Relaxed point defects in ZnHfN2 (P3m1)

Each is one defect in a periodic cell, named by the atoms that it adds and removes. Nearby atoms may have rearranged, and its site needn't be the most stable one. Unless it was free, the lattice is the bulk crystal's, which may come from another functional.

One N vacancy (Hf18N35Zn18, charge -3), loosely relaxed in r2SCAN:
71
Lattice="9.7379 0 0 4.869 8.4333 0 0 0 10.5616" pbc="T T T"
Zn 2.733 0.102 0.032
Zn 4.914 2.769 0.013
Zn 8.127 2.829 0.023
Zn 6.528 5.718 0.01
Zn 1.58 2.531 0.086
N 8.198 0.938 1.034
N 5.137 0.992 1.049
N 3.284 3.736 1.034
N 6.515 3.766 1.048
N 9.74 3.796 1.042
N 11.399 6.559 0.998
N 8.226 6.39 1.059
N 4.78 6.452 1.063
Hf 9.685 7.548 2.2
Hf 3.259 1.874 2.296
Hf 6.547 7.48 2.275
Hf 12.997 7.472 2.333
Hf 6.453 1.868 2.429
Hf 9.651 1.898 2.361
Hf 4.871 4.694 2.362
Hf 8.125 4.716 2.41
Hf 11.337 4.663 2.358
N 0.06 0.019 3.277
N 3.244 0.012 3.341
N 1.64 2.793 3.328
N 9.777 5.653 3.347
N 11.372 8.407 3.333
N 4.872 2.812 3.372
N 8.149 2.828 3.385
N 6.49 5.649 3.355
N 12.98 5.623 3.356
Zn 6.483 -0.001 5.249
Zn 4.934 8.42 5.232
Zn 1.625 2.808 5.258
Zn 4.862 2.802 5.285
Zn 8.108 2.816 5.292
Zn 9.759 5.644 5.265
Zn 12.958 5.61 5.272
Zn 6.493 5.689 5.283
Zn 8.087 8.426 5.27
N 1.624 0.948 6.344
N 4.872 0.949 6.331
N 8.117 0.955 6.295
N 3.238 3.752 6.327
N 6.49 3.765 6.309
N 9.745 3.764 6.323
N 4.874 6.576 6.324
N 11.357 6.569 6.315
N 8.112 6.583 6.352
Hf 9.705 1.864 7.643
Hf 4.853 4.684 7.627
Hf 8.098 4.686 7.635
Hf 12.958 7.488 7.609
Hf 3.225 1.873 7.685
Hf 6.47 1.866 7.659
Hf 11.337 4.665 7.68
Hf 9.706 7.505 7.66
Hf 6.475 7.507 7.836
N 6.496 0.007 8.608
N 9.647 0.028 8.592
N 4.873 2.827 8.621
N 8.099 2.822 8.621
N 6.482 5.577 8.625
N 9.727 5.625 8.615
N 12.979 5.624 8.608
N 3.284 0.038 8.656
N 11.336 2.821 8.654
Zn 5.116 8.366 10.546
Zn 6.603 0.031 10.551
Zn 3.234 5.544 10.556
Zn 9.778 5.582 10.553

One N vacancy (Hf18N35Zn18, charge +1), relaxed in r2SCAN:
71
Lattice="9.7379 0 0 4.869 8.4333 0 0 0 10.5616" pbc="T T T"
Zn 0.048 0.027 0.013
Zn 3.207 0.044 0.009
Zn 1.638 2.766 0.009
N 4.856 0.941 1.03
N 8.14 0.942 1.031
N 3.248 3.734 1.036
N 6.501 3.753 1.036
N 4.889 6.575 1.034
N 11.368 6.562 1.036
N 9.742 3.729 1.056
N 8.102 6.572 1.058
Hf 6.49 1.869 2.347
Hf 4.865 4.687 2.345
Hf 8.124 4.688 2.332
Hf 3.323 1.914 2.431
Hf 9.663 1.918 2.43
Hf 11.356 4.678 2.372
Hf 6.492 7.404 2.431
Hf 9.734 7.494 2.371
Hf 12.981 7.49 2.371
N 0.025 0.014 3.315
N 3.224 0.016 3.312
N 6.497 0.009 3.334
N 1.628 2.782 3.314
N 3.255 5.618 3.334
N 9.737 5.62 3.333
N 4.885 2.818 3.354
N 8.097 2.811 3.355
N 6.487 5.6 3.357
Zn 0.01 0.003 5.274
Zn 3.243 0.003 5.274
Zn 1.627 2.801 5.275
Zn 4.879 2.812 5.301
Zn 8.117 2.81 5.3
Zn 3.251 5.621 5.279
Zn 6.497 5.619 5.301
Zn 9.742 5.622 5.279
Zn 11.367 8.429 5.278
N 1.632 0.942 6.315
N 4.875 0.941 6.31
N 8.128 0.939 6.313
N 3.252 3.75 6.31
N 6.502 3.752 6.309
N 9.752 3.753 6.307
N 4.877 6.568 6.31
N 8.124 6.567 6.309
N 11.369 6.563 6.316
Hf 11.349 4.673 7.646
Hf 9.726 7.487 7.648
Hf 12.975 7.484 7.649
Hf 3.234 1.861 7.653
Hf 6.481 1.859 7.651
Hf 9.73 1.86 7.656
Hf 4.857 4.675 7.65
Hf 8.106 4.674 7.651
Hf 6.48 7.489 7.655
N 1.625 2.807 8.635
N 4.87 2.809 8.617
N 8.115 2.81 8.617
N 3.248 5.618 8.622
N 6.494 5.619 8.618
N 9.737 5.62 8.624
N 4.871 8.432 8.634
N 8.113 8.432 8.634
N 11.361 8.431 8.622
Zn 4.871 2.807 10.543
Zn 8.122 2.799 10.542
Zn 6.49 5.623 10.542
Zn 9.754 5.636 10.549
Zn 12.98 5.626 10.55
Zn 11.367 8.424 10.551

One N vacancy (Hf18N35Zn18, charge -1), loosely relaxed in r2SCAN:
71
Lattice="9.7379 0 0 4.869 8.4333 0 0 0 10.5616" pbc="T T T"
Zn 0.275 0.091 0.033
Zn 8.14 2.822 0.003
Zn 6.518 5.63 0.01
Zn 11.259 2.646 0.095
Zn 7.854 8.383 0.055
N 4.865 0.94 1.001
N 8.165 0.945 1.029
N 6.49 3.738 1.033
N 3.285 3.798 1.02
N 9.693 3.86 1.042
N 11.392 6.585 1.018
N 8.186 6.472 1.055
N 4.885 6.553 1.061
Hf 3.214 1.866 2.291
Hf 11.341 4.666 2.331
Hf 9.71 7.484 2.331
Hf 12.981 7.492 2.337
Hf 6.465 1.867 2.36
Hf 9.687 1.91 2.375
Hf 4.839 4.659 2.363
Hf 8.127 4.681 2.365
Hf 6.484 7.406 2.396
N 0.044 0.023 3.298
N 3.225 0.004 3.316
N 1.621 2.805 3.334
N 4.822 2.768 3.328
N 12.978 5.629 3.338
N 11.365 8.431 3.329
N 8.091 2.796 3.353
N 6.482 5.588 3.367
N 9.757 5.633 3.355
Zn 0.035 0.015 5.253
Zn 3.244 0.004 5.26
Zn 1.629 2.814 5.273
Zn 4.857 2.795 5.268
Zn 8.124 2.804 5.284
Zn 6.501 5.624 5.292
Zn 9.759 5.63 5.282
Zn 12.982 5.626 5.27
Zn 11.369 8.427 5.263
N 1.638 0.949 6.332
N 4.874 0.942 6.315
N 8.138 0.943 6.316
N 6.5 3.749 6.305
N 3.256 3.754 6.322
N 9.746 3.755 6.329
N 4.886 6.577 6.313
N 8.124 6.569 6.324
N 11.378 6.571 6.323
Hf 6.481 1.869 7.646
Hf 4.861 4.676 7.643
Hf 8.111 4.678 7.65
Hf 3.229 1.863 7.678
Hf 9.738 1.87 7.678
Hf 11.361 4.673 7.669
Hf 6.486 7.487 7.683
Hf 9.73 7.5 7.657
Hf 12.986 7.492 7.651
N 0.004 0.005 8.642
N 6.502 0.007 8.617
N 4.878 2.817 8.615
N 8.11 2.814 8.621
N 3.259 5.627 8.621
N 6.495 5.614 8.626
N 9.739 5.626 8.612
N 8.126 8.432 8.647
N 1.629 2.82 8.664
Zn 9.761 5.635 10.547
Zn 6.502 0.025 10.556
Zn 4.867 2.811 10.55
Zn 3.276 5.63 10.558

One N vacancy (Hf18N35Zn18, charge +2, atomic moments summing to 0.5 μB), loosely relaxed in r2SCAN:
71
Lattice="9.7379 0 0 4.869 8.4333 0 0 0 10.5616" pbc="T T T"
N 4.857 0.942 1.041
N 8.142 0.944 1.038
N 3.246 3.734 1.04
N 6.499 3.752 1.043
N 4.89 6.576 1.045
N 9.75 3.733 1.055
N 8.108 6.576 1.054
N 11.372 6.562 1.054
Hf 6.492 1.865 2.343
Hf 4.859 4.68 2.34
Hf 8.118 4.686 2.329
Hf 3.322 1.92 2.438
Hf 9.651 1.917 2.439
Hf 11.357 4.684 2.411
Hf 6.49 7.393 2.437
Hf 9.739 7.483 2.409
Hf 12.971 7.489 2.411
N 0.028 0.014 3.321
N 3.224 0.017 3.316
N 6.493 0.013 3.343
N 1.624 2.78 3.32
N 3.26 5.616 3.343
N 9.732 5.614 3.344
N 4.883 2.813 3.354
N 8.1 2.817 3.357
N 6.488 5.602 3.357
Zn 0.014 0.006 5.282
Zn 3.24 0.006 5.281
Zn 6.499 0.013 5.285
Zn 1.626 2.797 5.284
Zn 4.884 2.816 5.306
Zn 8.111 2.816 5.308
Zn 3.264 5.616 5.285
Zn 6.495 5.612 5.307
Zn 9.729 5.614 5.288
N 1.633 0.942 6.32
N 4.876 0.944 6.309
N 8.124 0.944 6.309
N 3.255 3.752 6.309
N 6.499 3.753 6.313
N 9.747 3.753 6.313
N 4.878 6.566 6.308
N 8.121 6.566 6.309
N 11.37 6.566 6.307
Hf 11.354 4.683 7.622
Hf 9.735 7.485 7.623
Hf 12.972 7.484 7.626
Hf 3.24 1.866 7.65
Hf 6.484 1.862 7.655
Hf 9.723 1.857 7.652
Hf 4.861 4.676 7.656
Hf 8.098 4.674 7.658
Hf 6.478 7.483 7.65
N 4.869 2.81 8.621
N 8.117 2.81 8.623
N 11.359 2.814 8.621
N 3.247 5.623 8.621
N 6.491 5.622 8.624
N 9.739 5.621 8.62
N 4.867 8.429 8.628
N 8.117 8.428 8.624
N 11.362 8.431 8.623
Zn 4.876 2.806 10.54
Zn 8.118 2.804 10.541
Zn 11.373 3.062 10.501
Zn 6.491 5.619 10.542
Zn 9.776 5.639 10.545
Zn 12.97 5.635 10.548
Zn 8.342 8.314 10.502
Zn 14.401 8.311 10.51
Zn 11.368 8.406 10.55

One N vacancy (Hf18N35Zn18, charge -2, atomic moments summing to 0.7 μB), relaxed in r2SCAN:
71
Lattice="9.7379 0 0 4.869 8.4333 0 0 0 10.5616" pbc="T T T"
Zn 2.715 0.075 0.009
Zn 4.89 2.779 0.008
Zn 8.143 2.816 0.009
Zn 6.525 5.683 0.009
Zn 5.083 8.387 0.006
Zn 1.605 2.573 0.089
N 8.176 0.933 1.022
N 6.52 3.75 1.039
N 3.302 3.779 1.047
N 9.738 3.809 1.04
N 11.392 6.568 1.014
N 5.013 0.967 1.063
N 4.812 6.468 1.073
N 8.205 6.452 1.068
Hf 3.283 1.889 2.323
Hf 11.355 4.662 2.349
Hf 6.519 7.425 2.33
Hf 9.719 7.509 2.276
Hf 13 7.478 2.336
Hf 6.479 1.87 2.391
Hf 9.685 1.903 2.359
Hf 4.865 4.684 2.364
Hf 8.135 4.697 2.381
N 0.063 0.017 3.279
N 3.236 0.013 3.309
N 1.643 2.79 3.325
N 11.38 8.416 3.334
N 4.886 2.799 3.362
N 8.142 2.808 3.365
N 3.248 5.624 3.355
N 6.504 5.616 3.362
N 9.777 5.638 3.352
Zn 4.917 8.431 5.237
Zn 3.223 0.001 5.255
Zn 1.626 2.81 5.262
Zn 4.863 2.803 5.285
Zn 8.117 2.81 5.285
Zn 9.761 5.639 5.274
Zn 12.967 5.62 5.275
Zn 6.495 5.661 5.289
Zn 11.358 8.431 5.257
N 1.627 0.949 6.331
N 4.868 0.947 6.322
N 8.122 0.951 6.299
N 3.244 3.756 6.325
N 6.495 3.76 6.309
N 9.745 3.762 6.323
N 4.877 6.577 6.319
N 8.116 6.583 6.333
N 11.363 6.573 6.32
Hf 4.851 4.683 7.637
Hf 8.101 4.683 7.638
Hf 12.96 7.494 7.626
Hf 3.225 1.876 7.681
Hf 6.474 1.869 7.652
Hf 9.714 1.869 7.653
Hf 11.34 4.672 7.678
Hf 9.708 7.504 7.66
Hf 6.472 7.501 7.762
N 3.263 0.027 8.646
N 6.489 0.01 8.613
N 9.678 0.02 8.603
N 4.873 2.823 8.622
N 8.102 2.822 8.618
N 6.484 5.598 8.623
N 9.726 5.628 8.617
N 12.982 5.628 8.615
N 11.344 2.824 8.651
Zn 6.536 0.031 10.557
Zn 3.243 5.577 10.558
Zn 9.761 5.61 10.555

One Zn vacancy (Hf18N36Zn17, charge -2), loosely relaxed in r2SCAN:
71
Lattice="9.7379 0 0 4.869 8.4333 0 0 0 10.5616" pbc="T T T"
Zn 3.205 0.04 0.003
Zn 6.536 0.039 0.003
Zn 1.64 2.755 0.001
Zn 4.872 2.812 0.028
Zn 8.114 2.755 0.004
Zn 3.303 5.637 0.005
Zn 6.446 5.64 0.003
N 4.876 0.944 1.041
N 3.252 3.753 1.043
N 6.498 3.758 1.045
N 9.745 3.751 1.007
N 8.121 6.568 1.011
N 11.37 6.567 1.004
N 1.707 0.988 1.105
N 8.042 0.988 1.109
N 4.877 6.475 1.109
Hf 9.731 1.825 2.259
Hf 6.444 7.517 2.257
Hf 13.011 7.506 2.256
Hf 3.224 1.858 2.422
Hf 6.501 1.861 2.414
Hf 4.861 4.701 2.413
Hf 8.095 4.67 2.368
Hf 11.362 4.673 2.364
Hf 9.733 7.506 2.365
N 9.735 0.003 3.314
N 8.137 2.822 3.347
N 11.343 2.826 3.345
N 6.514 5.638 3.343
N 9.738 5.625 3.324
N 12.962 5.634 3.346
N 8.119 8.409 3.345
N 11.366 8.413 3.345
N 4.869 2.814 3.382
Zn 4.874 2.81 5.298
Zn 8.138 2.808 5.275
Zn 11.348 2.809 5.273
Zn 6.503 5.639 5.272
Zn 9.74 5.621 5.26
Zn 12.98 5.636 5.274
Zn 4.87 8.432 5.253
Zn 8.11 8.416 5.272
Zn 11.375 8.417 5.272
N 1.641 0.948 6.307
N 4.876 0.94 6.32
N 8.111 0.949 6.309
N 3.252 3.754 6.321
N 6.503 3.757 6.322
N 9.748 3.763 6.313
N 4.877 6.553 6.306
N 8.13 6.562 6.313
N 11.361 6.562 6.313
Hf 3.235 1.862 7.648
Hf 6.476 1.862 7.648
Hf 4.854 4.674 7.648
Hf 8.101 4.674 7.644
Hf 11.349 4.678 7.641
Hf 9.726 7.485 7.64
Hf 9.726 1.824 7.684
Hf 6.444 7.505 7.684
Hf 13.005 7.502 7.685
N 3.253 0.004 8.623
N 6.484 0.006 8.624
N 1.632 2.814 8.621
N 4.868 2.81 8.632
N 8.104 2.812 8.625
N 3.248 5.61 8.626
N 6.488 5.611 8.623
N 9.736 5.621 8.618
N 4.866 8.43 8.559
Zn 9.741 5.623 10.559

One Hf vacancy (Hf17N36Zn18, charge -4), loosely relaxed in r2SCAN:
71
Lattice="9.7379 0 0 4.869 8.4333 0 0 0 10.5616" pbc="T T T"
Zn 4.874 2.781 0.046
Zn 6.519 5.636 0.048
Zn 12.966 5.639 0.047
Zn 9.741 0.163 0.098
Zn 8.262 2.728 0.096
Zn 11.22 2.728 0.098
N 1.738 0.876 0.936
N 8.012 0.879 0.933
N 9.742 3.88 0.935
N 4.869 0.921 0.995
N 6.507 3.749 1.008
N 3.249 3.751 1.007
N 4.877 6.576 1.008
N 8.142 6.575 0.987
N 11.346 6.569 0.995
Hf 9.731 7.493 2.286
Hf 3.138 1.887 2.363
Hf 6.588 1.876 2.36
Hf 8.147 4.591 2.361
Hf 11.32 4.584 2.362
Hf 4.856 4.674 2.398
Hf 6.426 7.57 2.361
Hf 13.032 7.574 2.362
N 3.253 0.001 3.335
N 4.872 2.795 3.306
N 6.499 5.627 3.308
N 9.741 5.629 3.333
N 12.973 5.631 3.306
N 11.353 8.43 3.34
N 1.792 2.909 3.429
N 7.941 2.91 3.424
N 4.866 8.233 3.423
Zn 3.236 0.004 5.247
Zn 6.505 0.002 5.25
Zn 4.873 2.817 5.225
Zn 3.26 5.613 5.225
Zn 6.49 5.614 5.227
Zn 9.743 5.606 5.246
Zn 9.741 0.049 5.268
Zn 8.163 2.785 5.269
Zn 11.319 2.784 5.274
N 1.627 0.942 6.342
N 8.127 0.945 6.343
N 4.876 0.958 6.305
N 9.744 3.753 6.343
N 8.112 6.558 6.301
N 11.382 6.556 6.305
N 3.267 3.76 6.355
N 6.487 3.759 6.356
N 4.878 6.55 6.354
Hf 9.724 7.488 7.612
Hf 3.231 1.874 7.661
Hf 6.482 1.87 7.659
Hf 9.725 1.862 7.693
Hf 4.858 4.676 7.676
Hf 8.093 4.668 7.663
Hf 11.359 4.666 7.663
Hf 6.468 7.481 7.661
Hf 12.979 7.483 7.659
N 1.622 2.809 8.644
N 4.87 2.8 8.637
N 8.114 2.81 8.642
N 6.499 5.626 8.641
N 9.738 5.635 8.58
N 12.976 5.627 8.639
N 4.869 8.431 8.644
N 8.126 8.425 8.581
N 11.347 8.423 8.585
Zn 9.74 5.647 10.541
Zn 8.136 8.421 10.541
Zn 11.344 8.421 10.546

One Hf vacancy (Hf17N36Zn18, charge -3, atomic moments summing to 0.8 μB), loosely relaxed in r2SCAN:
71
Lattice="9.7379 0 0 4.869 8.4333 0 0 0 10.5616" pbc="T T T"
Zn 4.867 2.79 0.033
Zn 6.516 5.634 0.03
Zn 12.97 5.628 0.034
Zn 9.74 0.14 0.092
Zn 8.241 2.741 0.088
Zn 11.221 2.731 0.093
N 1.747 0.873 0.93
N 8.002 0.875 0.931
N 9.744 3.889 0.929
N 4.879 0.917 0.979
N 3.248 3.751 1.018
N 6.508 3.75 1.01
N 4.877 6.574 1.009
N 8.148 6.579 0.99
N 11.351 6.583 0.98
Hf 9.723 7.49 2.324
Hf 3.142 1.89 2.377
Hf 6.574 1.893 2.391
Hf 8.149 4.598 2.365
Hf 11.325 4.587 2.375
Hf 4.864 4.675 2.398
Hf 6.433 7.563 2.37
Hf 13.039 7.551 2.395
N 3.253 0.002 3.339
N 4.867 2.798 3.311
N 6.5 5.627 3.309
N 9.743 5.63 3.336
N 12.974 5.625 3.312
N 11.355 8.43 3.339
N 1.795 2.911 3.427
N 7.949 2.907 3.42
N 4.868 8.246 3.417
Zn 4.87 2.818 5.237
Zn 3.26 5.61 5.238
Zn 6.491 5.617 5.235
Zn 3.239 0.004 5.258
Zn 6.506 0.003 5.258
Zn 9.741 0.054 5.271
Zn 8.164 2.785 5.273
Zn 11.318 2.782 5.278
Zn 9.744 5.608 5.256
N 1.626 0.944 6.337
N 8.127 0.945 6.343
N 4.876 0.955 6.302
N 6.489 3.758 6.35
N 9.744 3.75 6.339
N 4.878 6.553 6.348
N 8.113 6.558 6.302
N 11.381 6.558 6.301
N 3.263 3.758 6.352
Hf 9.73 7.489 7.606
Hf 3.232 1.874 7.658
Hf 6.479 1.875 7.653
Hf 9.729 1.863 7.692
Hf 4.857 4.676 7.666
Hf 8.094 4.665 7.656
Hf 11.359 4.668 7.658
Hf 6.463 7.484 7.655
Hf 12.981 7.477 7.652
N 1.624 2.811 8.649
N 4.867 2.803 8.635
N 8.114 2.806 8.649
N 6.499 5.626 8.633
N 9.735 5.635 8.577
N 12.977 5.623 8.637
N 8.125 8.422 8.578
N 11.353 8.427 8.583
N 9.733 -0.001 8.651
Zn 9.737 5.649 10.526
Zn 8.141 8.412 10.528
Zn 11.319 8.408 10.53

One interstitial N atom (Hf18N37Zn18, charge +1, atomic moments summing to 1.6 μB), loosely relaxed in r2SCAN:
73
Lattice="9.7379 0 0 4.869 8.4333 0 0 0 10.5616" pbc="T T T"
Zn 9.713 5.66 0.001
N 4.232 1.298 0.466
N 5.229 0.745 1.045
N 1.533 0.951 1.049
N 6.456 3.743 1.042
N 9.704 3.774 1.035
N 8.108 6.603 1.037
N 8.115 0.945 1.061
N 3.198 3.831 1.057
N 4.865 6.572 1.055
N 11.365 6.558 1.075
Hf 9.714 1.859 2.347
Hf 8.097 4.682 2.341
Hf 11.353 4.688 2.349
Hf 3.159 1.913 2.409
Hf 4.847 4.687 2.399
Hf 6.461 7.487 2.399
Hf 12.979 7.491 2.424
Hf 6.541 1.886 2.479
Hf 9.73 7.428 2.462
N 3.251 0.031 3.316
N 4.847 2.788 3.321
N 11.337 2.818 3.34
N 6.482 5.622 3.341
N 9.734 0.016 3.361
N 8.123 2.841 3.359
N 9.714 5.601 3.358
N 12.968 5.622 3.356
N 11.359 8.429 3.382
Zn 3.238 0.014 5.274
Zn 6.481 0.004 5.314
Zn 9.715 0.025 5.289
Zn 4.852 2.808 5.277
Zn 8.115 2.831 5.298
Zn 11.332 2.828 5.286
Zn 6.497 5.619 5.274
Zn 9.723 5.614 5.297
Zn 12.952 5.634 5.284
N 1.609 0.96 6.301
N 4.858 0.951 6.319
N 8.107 0.959 6.318
N 3.229 3.766 6.297
N 6.488 3.765 6.301
N 9.728 3.762 6.326
N 4.852 6.576 6.303
N 8.105 6.567 6.295
N 11.348 6.567 6.321
Hf 3.211 1.878 7.634
Hf 6.465 1.877 7.647
Hf 4.838 4.693 7.602
Hf 6.455 7.487 7.603
Hf 9.701 7.487 7.645
Hf 12.952 7.498 7.637
Hf 9.705 1.871 7.661
Hf 8.084 4.687 7.661
Hf 11.33 4.683 7.662
N 6.47 0.006 8.61
N 9.722 0.001 8.621
N 4.856 2.844 8.568
N 8.092 2.821 8.625
N 11.348 2.813 8.628
N 6.466 5.633 8.618
N 9.719 5.632 8.63
N 12.969 5.634 8.619
N 8.073 8.425 8.56
Zn 4.795 3.202 10.44
Zn 7.734 8.306 10.435
Zn 11.608 8.29 10.494
Zn 8.063 2.808 10.558
Zn 11.302 2.841 10.558
Zn 6.463 5.638 10.557
Zn 12.967 5.667 10.557
Zn 14.556 8.431 10.56

One interstitial N atom (Hf18N37Zn18, charge +3), loosely relaxed in r2SCAN:
73
Lattice="9.7379 0 0 4.869 8.4333 0 0 0 10.5616" pbc="T T T"
N 4.268 1.294 0.213
N 5.107 0.831 0.872
N 1.602 0.952 1.067
N 8.09 0.955 1.066
N 6.464 3.747 1.053
N 3.223 3.778 1.059
N 9.721 3.768 1.052
N 4.857 6.579 1.072
N 8.115 6.597 1.055
N 11.343 6.584 1.063
Hf 9.707 1.869 2.343
Hf 8.075 4.691 2.335
Hf 4.839 4.689 2.437
Hf 11.334 4.692 2.354
Hf 6.45 7.49 2.439
Hf 12.962 7.487 2.45
Hf 3.1 1.934 2.48
Hf 6.574 1.922 2.484
Hf 9.717 7.386 2.475
N 3.259 0.031 3.318
N 6.45 0.021 3.34
N 4.843 2.771 3.309
N 9.718 0.026 3.362
N 8.116 2.837 3.375
N 11.313 2.836 3.378
N 6.484 5.62 3.355
N 9.71 5.606 3.375
N 12.95 5.617 3.362
Zn 3.252 0.01 5.28
Zn 6.467 0.012 5.292
Zn 9.717 0.04 5.294
Zn 4.857 2.793 5.277
Zn 8.124 2.829 5.325
Zn 11.328 2.828 5.326
Zn 6.512 5.609 5.286
Zn 9.726 5.61 5.325
Zn 12.942 5.618 5.293
N 1.617 0.95 6.31
N 4.861 0.949 6.326
N 8.108 0.953 6.32
N 3.238 3.756 6.307
N 6.484 3.759 6.306
N 9.73 3.761 6.333
N 4.858 6.571 6.304
N 8.106 6.571 6.308
N 11.352 6.572 6.315
Hf 3.212 1.871 7.634
Hf 6.481 1.872 7.641
Hf 4.847 4.699 7.584
Hf 6.452 7.482 7.59
Hf 9.718 7.484 7.647
Hf 12.964 7.485 7.618
Hf 9.716 1.87 7.683
Hf 8.089 4.682 7.676
Hf 11.335 4.68 7.678
N 6.482 0.004 8.617
N 1.622 2.81 8.636
N 4.86 2.835 8.597
N 8.095 2.814 8.634
N 6.467 5.634 8.628
N 9.723 5.632 8.633
N 12.981 5.628 8.629
N 8.084 8.422 8.598
N 14.594 8.427 8.632
Zn 4.829 3.413 10.392
Zn 7.588 8.174 10.404
Zn 11.746 8.217 10.443
Zn 8.083 2.825 10.552
Zn 11.314 2.84 10.552
Zn 6.455 5.649 10.557
Zn 9.708 5.638 10.551
Zn 12.972 5.677 10.556
Zn 14.558 8.412 10.557

One interstitial N atom (Hf18N37Zn18, charge -1), loosely relaxed in r2SCAN:
73
Lattice="9.7379 0 0 4.869 8.4333 0 0 0 10.5616" pbc="T T T"
Zn 9.729 5.613 0.029
Zn 13.003 5.665 0.029
Zn 11.408 8.429 0.028
Zn 4.879 2.812 0.058
Zn 8.142 2.772 0.058
Zn 6.475 5.662 0.057
Zn 14.502 8.372 0.051
N 2.338 1.342 0.481
N 5.005 0.916 1.066
N 8.088 0.924 1.092
N 9.76 3.728 1.052
N 6.508 3.76 1.06
N 3.29 3.88 1.069
N 4.845 6.544 1.095
N 8.106 6.588 1.051
N 11.352 6.557 1.066
N 1.304 0.755 1.292
Hf 3.154 1.823 2.33
Hf 6.43 1.85 2.413
Hf 4.813 4.645 2.414
Hf 8.063 4.655 2.392
Hf 11.334 4.67 2.402
Hf 9.71 7.477 2.4
Hf 12.939 7.471 2.418
Hf 9.677 1.845 2.503
Hf 6.433 7.458 2.503
N 4.82 2.784 3.357
N 8.051 2.834 3.404
N 11.336 2.824 3.378
N 6.48 5.556 3.403
N 9.717 5.611 3.358
N 12.957 5.614 3.397
N 8.112 8.411 3.374
N 11.337 8.417 3.395
N 14.539 8.397 3.447
Zn 3.261 0.007 5.3
Zn 6.509 0.006 5.312
Zn 1.638 2.818 5.303
Zn 4.866 2.807 5.282
Zn 8.102 2.822 5.326
Zn 3.261 5.63 5.314
Zn 6.497 5.601 5.326
Zn 9.712 5.604 5.282
Zn 14.602 8.43 5.357
N 1.628 0.943 6.343
N 4.887 0.953 6.335
N 3.266 3.758 6.337
N 9.727 3.76 6.331
N 8.118 6.548 6.328
N 11.375 6.569 6.327
N 8.118 0.947 6.364
N 6.49 3.749 6.372
N 4.877 6.56 6.365
Hf 11.344 4.694 7.636
Hf 9.738 7.475 7.634
Hf 3.229 1.861 7.673
Hf 6.474 1.865 7.692
Hf 9.724 1.872 7.685
Hf 4.855 4.669 7.694
Hf 8.102 4.673 7.7
Hf 6.487 7.48 7.682
Hf 12.981 7.492 7.694
N 11.349 2.851 8.559
N 9.738 5.624 8.647
N 12.977 5.624 8.648
N 8.143 8.402 8.557
N 11.358 8.427 8.647
N 0.007 0.003 8.672
N 4.853 2.802 8.671
N 8.115 2.808 8.669
N 6.49 5.623 8.667
Zn 11.43 3.091 10.474
Zn 8.394 8.342 10.472

One interstitial N atom (Hf18N37Zn18, charge -3), loosely relaxed in r2SCAN:
73
Lattice="9.7379 0 0 4.869 8.4333 0 0 0 10.5616" pbc="T T T"
Zn 8.113 2.765 0.005
Zn 6.452 5.642 0.007
Zn 9.775 5.644 0.006
Zn 12.989 5.645 0.009
Zn 11.389 8.425 0.008
Zn 14.578 8.415 0.007
N 8.118 0.931 1.048
N 6.495 3.751 1.023
N 9.742 3.752 1.023
N 8.121 6.57 1.021
N 4.863 6.565 1.051
N 11.37 6.567 1.056
N 1.398 0.807 1.2
N 5.101 0.823 1.203
N 3.244 4.01 1.215
Hf 3.237 1.876 1.935
Hf 8.106 4.684 2.349
Hf 6.453 1.843 2.447
Hf 9.762 1.842 2.429
Hf 4.822 4.669 2.434
Hf 11.393 4.675 2.435
Hf 6.475 7.537 2.438
Hf 9.744 7.536 2.425
Hf 12.975 7.497 2.369
N 3.246 0.048 3.317
N 1.657 2.791 3.32
N 4.828 2.791 3.328
N 8.117 2.838 3.349
N 9.709 5.615 3.349
N 6.512 5.612 3.35
N 12.985 5.671 3.424
N 11.399 8.413 3.427
N 14.566 8.414 3.427
Zn 3.244 0.14 5.27
Zn 1.743 2.738 5.272
Zn 4.742 2.738 5.276
Zn 8.119 2.863 5.263
Zn 6.537 5.593 5.264
Zn 9.688 5.598 5.261
Zn 12.983 5.658 5.322
Zn 11.389 8.412 5.324
Zn 14.573 8.413 5.323
N 1.614 0.934 6.341
N 4.884 0.933 6.339
N 8.115 0.94 6.313
N 3.249 3.765 6.339
N 6.515 3.76 6.282
N 9.724 3.765 6.277
N 4.867 6.559 6.311
N 8.116 6.551 6.277
N 11.372 6.567 6.31
Hf 6.482 1.869 7.574
Hf 9.727 1.862 7.578
Hf 4.858 4.678 7.583
Hf 11.34 4.674 7.579
Hf 6.477 7.484 7.574
Hf 9.721 7.482 7.579
Hf 8.099 4.671 7.698
Hf 12.967 7.486 7.708
Hf 3.231 1.87 8.264
N 0.001 0.002 8.619
N 6.479 0.003 8.621
N 8.112 2.802 8.613
N 5.033 2.903 8.568
N 11.184 2.906 8.565
N 3.241 5.61 8.623
N 6.482 5.624 8.614
N 9.741 5.625 8.611
N 8.106 8.237 8.562
N 3.236 1.874 10.328
Zn 5.001 2.839 10.511
Zn 11.235 2.875 10.506
Zn 8.084 8.301 10.504
